Crystal record: CrAg3Te4 (Imm2)

This crystal was modelled from CrAg3Se4 (P-43m; itself a constructed crystal) by replacing Se by Te, then rearranging the Cr and Ag atoms into a pattern of space group Imm2.

Method
r2SCAN: meta-GGA DFT (VASP), gave the structure
PBEsol: plane-wave DFT (VASP), relaxed for itself
PET-OMat-S: machine-learned potential, relaxed for itself

Computing times, on virtual CPUs of a shared Intel Xeon server
Method | k-points | One run
r2SCAN (VASP) | 5×5×5 | not given
PBEsol (VASP) | 5×5×5 | not given
PET-OMat-S | n/a | under 1 s on 1 CPU
PBEsol+DMFT (w2dynamics) | 6×6×6 | 23 min on 16 CPUs
One run is the wall time to compute the 16-atom cell from scratch, at fixed geometry with those k-points, plus any analysis of its bands, orbitals and charges, which differs between methods. DMFT's k-points and times are for primitive cells, which can have fewer atoms, and one run covers its bands and all the iterations of its loop.

r2SCAN tends to overstate a metal's moments. Bulk CrAg3Te4 (Imm2 order) was computed with parallel spins. At its relaxed geometry under PBEsol, one antiparallel start ends about 65 meV per magnetic atom higher, and no other order was tried. That test may not hold for r2SCAN, which finds much larger moments.

Structure
data_CrAg3Te4
_symmetry_space_group_name_H-M 'Imm2'
_symmetry_Int_Tables_number 44
_cell_length_a 8.549
_cell_length_b 8.945
_cell_length_c 12.325
_cell_angle_alpha 90
_cell_angle_beta 90
_cell_angle_gamma 90
loop_
_atom_site_label
_atom_site_fract_x
_atom_site_fract_y
_atom_site_fract_z
Cr1 0.5 0 0.2579
Ag1 0 0.5 0.2471
Te1 0.2576 0 0.1229
Te2 0.2085 0 0.6067
Te3 0 0.2569 0.8775
Te4 0 0.242 0.3963
Cr2 0 0.5 0.4923
Ag2 0 0.5 0.0144
Ag3 0.2411 0.2658 0.2454

Properties
Property | r2SCAN | PBEsol | PET-OMat-S
Formation energy (eV/atom) | −0.067 | 0.058 | −0.026
Spin moment per atom (μB) | 0.27 | 0.25 | n/a
Volume per atom (Å³) | 29.45 | 27.32 | 30.83
Bulk modulus (GPa) | n/a | n/a | 15

It has no band gap in r2SCAN, and the states at the Fermi level are mainly Te p, Cr d and Ag d. Dynamical mean-field theory (PBEsol+DMFT in w2dynamics; U = 4.5 eV and J = 0.7 eV on Cr d; a static U of 2 eV on Te p) describes the paramagnet at 600 K. Such results depend on U and J, and some true Mott insulators stay metals. The paramagnet is a bad metal, in which d electrons of Cr scatter too strongly to form quasiparticles, so it has no mass enhancement. It has unscreened d moments of up to 3.5 μB.

Stability
At 0 K, PET-OMat-S finds no imaginary vibration at the zone centre. In r2SCAN another ordering, of space group P-43m, lies 5 meV/atom lower.